Relaxed point defects in Ta2SiGe3 (P3112)

Each is one defect in a periodic cell, named by the atoms that it adds and removes. Nearby atoms may have rearranged, and its site needn't be the most stable one. Unless it was free, the lattice is the bulk crystal's, which may come from another functional.

One Ta vacancy (Ge36Si12Ta23), relaxed in r2SCAN:
71
Lattice="-9.8437 0 0 4.9218 -8.5249 0 0 0 13.3994" pbc="T T T"
Ta -1.22 -6.393 0.029
Ta 3.684 -6.389 0.026
Ge -1.237 -3.554 0.007
Si -6.125 -0.682 0.001
Si -1.206 -0.689 0.003
Ge -4.904 -7.152 2.22
Ge 0.003 -7.136 2.239
Ge -2.467 -5.63 2.233
Ge 2.461 -5.644 2.24
Ta -4.924 -4.28 2.242
Ta 0.003 -4.278 2.24
Ge -7.388 -2.87 2.229
Ge -2.466 -2.887 2.234
Ge -4.919 -1.383 2.23
Ge 0.005 -1.361 2.227
Ta -7.385 -0.013 2.233
Ta -2.465 -0.023 2.239
Ge -1.204 -7.829 4.466
Ge 3.722 -7.825 4.457
Ta -3.691 -6.394 4.466
Ta 1.23 -6.394 4.469
Si -6.191 -4.95 4.466
Si -1.268 -4.957 4.466
Ge -3.667 -3.573 4.476
Ge 1.259 -3.568 4.466
Ta -6.152 -2.131 4.464
Ta -1.227 -2.133 4.466
Si -8.646 -0.685 4.467
Si -3.73 -0.688 4.466
Ge -3.74 -7.836 6.7
Ge 1.199 -7.836 6.703
Ta -6.138 -6.384 6.69
Ta -1.22 -6.385 6.7
Ge -3.641 -4.964 6.713
Ge 1.252 -4.955 6.704
Ge -6.186 -3.572 6.693
Ge -1.279 -3.586 6.706
Ta -8.598 -2.126 6.693
Ta -3.674 -2.117 6.694
Ge -6.123 -0.697 6.694
Ge -1.194 -0.683 6.699
Ta 2.471 -8.512 8.934
Si -0.011 -7.142 8.932
Ge 2.465 -5.651 8.934
Ta -4.93 -4.258 8.907
Ta -0.021 -4.287 8.94
Si -7.394 -2.889 8.945
Si -2.468 -2.874 8.929
Ge -4.916 -1.392 8.944
Ge -0.002 -1.414 8.926
Ta -7.378 -0.01 8.904
Si -4.855 -7.039 8.97
Ge -2.563 -5.781 9.027
Ge -1.206 -7.828 11.166
Ge 3.801 -7.806 11.16
Ta 1.213 -6.383 11.157
Ge -6.118 -4.993 11.166
Ge -1.329 -4.985 11.175
Ge -3.643 -3.651 11.172
Ge 1.268 -3.574 11.166
Ta -6.17 -2.121 11.175
Ta -1.248 -2.121 11.166
Ge -3.712 -0.698 11.166
Ge -8.652 -0.619 11.157
Ge -3.658 -7.677 13.305
Ge 1.209 -7.834 13.389
Si -3.715 -5.063 13.362
Si 1.266 -4.939 13.387
Ge -6.178 -3.572 13.398
Ta -8.603 -2.101 13.393
Ta -3.698 -2.146 13.398

One Ge vacancy (Ge35Si12Ta24), relaxed in r2SCAN:
71
Lattice="-9.8437 0 0 4.9218 -8.5249 0 0 0 13.3994" pbc="T T T"
Ge -3.721 -7.849 0.004
Ge 1.193 -7.845 0
Ta 1.205 -2.147 0.003
Si -6.122 -0.724 0.012
Ta 3.676 -6.418 0.072
Ge -4.918 -7.137 2.249
Ge -0.007 -7.135 2.228
Ge -2.464 -5.636 2.227
Ge 2.448 -5.637 2.247
Ta -4.931 -4.284 2.241
Ta -0.003 -4.272 2.229
Ge -7.346 -2.894 2.178
Ge -2.462 -2.877 2.228
Ge -4.922 -1.389 2.227
Ge -0.006 -1.389 2.229
Ta -7.382 -0.028 2.236
Ta -2.455 -0.009 2.234
Ge -1.206 -7.829 4.466
Ge 3.719 -7.829 4.471
Ta -3.688 -6.395 4.466
Ta 1.227 -6.393 4.473
Si -6.199 -4.946 4.466
Si -1.258 -4.947 4.465
Ge -3.665 -3.568 4.462
Ge 1.265 -3.572 4.466
Ta -6.154 -2.128 4.46
Ta -1.228 -2.133 4.466
Si -8.649 -0.7 4.468
Si -3.729 -0.689 4.466
Ge -3.734 -7.835 6.706
Ge 1.203 -7.83 6.706
Ta -6.138 -6.375 6.692
Ta -1.206 -6.38 6.697
Ge -3.661 -4.959 6.684
Ge -6.199 -3.564 6.686
Ge -1.261 -3.562 6.703
Ta -8.606 -2.124 6.704
Ta -3.68 -2.132 6.699
Ge -6.128 -0.689 6.704
Ge -1.2 -0.692 6.705
Ge 1.294 -4.978 6.755
Ta -2.472 -8.517 8.943
Ta 2.468 -8.517 8.936
Si 0.027 -7.123 8.921
Ge -2.446 -5.64 8.929
Ta -4.908 -4.237 8.861
Ta 0.001 -4.232 8.93
Ge -4.914 -1.374 8.933
Ge -0.008 -1.378 8.942
Si -4.937 -7.065 8.95
Si -7.363 -2.913 8.967
Si -2.484 -2.9 8.958
Ge 2.57 -5.581 9.093
Ge 3.703 -7.591 11.144
Ge -1.185 -7.841 11.166
Ta -3.63 -6.429 11.166
Ta 1.164 -6.407 11.165
Ge -1.262 -4.919 11.165
Ge -3.879 -3.674 11.188
Ge 1.383 -3.64 11.166
Ta -6.174 -2.067 11.167
Ta -1.252 -2.119 11.166
Ge -8.676 -0.71 11.167
Ge -3.683 -0.715 11.166
Ge -6.186 -3.698 13.24
Ta -1.243 -6.387 13.389
Si -3.733 -4.979 13.382
Si 1.303 -4.955 13.365
Ge -1.272 -3.566 13.39
Ta -3.694 -2.141 13.396
Si -1.192 -0.661 13.374

One Si vacancy (Ge36Si11Ta24), relaxed in r2SCAN:
71
Lattice="-9.8437 0 0 4.9218 -8.5249 0 0 0 13.3994" pbc="T T T"
Ge -3.727 -7.83 0.008
Ge 1.21 -7.83 0.004
Si 1.295 -4.97 0.044
Ge -1.265 -3.557 0.006
Ta -3.699 -2.148 0.002
Ta 1.219 -2.137 0.011
Si -6.119 -0.684 0
Si -1.19 -0.69 0.006
Ta -4.899 -4.249 2.126
Ge 0.027 -7.114 2.215
Ge -2.444 -5.637 2.223
Ta -0.001 -4.254 2.224
Ge -4.915 -1.362 2.228
Ge -0.006 -1.362 2.242
Ta -7.39 -0.017 2.239
Ta -2.45 -0.016 2.235
Ge -4.93 -7.064 2.255
Ge 2.531 -5.595 2.349
Ge -7.359 -2.899 2.266
Ge -2.483 -2.888 2.264
Ge -1.18 -7.844 4.466
Ge 3.695 -7.602 4.465
Ta -3.591 -6.452 4.466
Ta 1.168 -6.425 4.467
Si -1.265 -4.929 4.464
Ge -3.874 -3.661 4.467
Ge 1.318 -3.603 4.466
Ta -6.157 -2.062 4.466
Ta -1.229 -2.132 4.466
Si -8.669 -0.703 4.469
Si -3.692 -0.71 4.466
Ge -6.193 -3.657 6.583
Ge -3.723 -7.852 6.71
Ge 1.183 -7.85 6.705
Ta -1.22 -6.379 6.694
Ge -3.73 -4.986 6.678
Ge 1.291 -4.965 6.667
Ge -1.284 -3.576 6.69
Ta -3.672 -2.133 6.698
Ta 1.223 -2.135 6.709
Ge -6.13 -0.729 6.718
Ge -1.201 -0.668 6.669
Ta 3.691 -6.42 6.807
Ta 2.471 -8.51 8.931
Si -0.006 -7.146 8.933
Ge -2.465 -5.644 8.925
Ta -4.929 -4.262 8.936
Ta -0.001 -4.249 8.922
Si -7.353 -2.899 8.889
Si -2.459 -2.887 8.927
Ge -4.918 -1.395 8.929
Ge -0.013 -1.389 8.927
Ta -7.38 -0.006 8.94
Si -4.914 -7.149 8.953
Ge 2.441 -5.637 8.954
Ge -1.198 -7.833 11.166
Ge 3.727 -7.833 11.171
Ta -3.705 -6.386 11.166
Ta 1.211 -6.385 11.175
Ge -6.186 -4.953 11.166
Ge -1.25 -4.951 11.162
Ge -3.657 -3.573 11.161
Ge 1.265 -3.572 11.166
Ta -6.169 -2.118 11.157
Ta -1.245 -2.123 11.166
Ge -8.642 -0.704 11.17
Ge -3.717 -0.696 11.166
Ta -1.224 -6.393 13.393
Ta 3.688 -6.388 13.396
Si -3.648 -4.957 13.379
Ge -6.202 -3.558 13.379
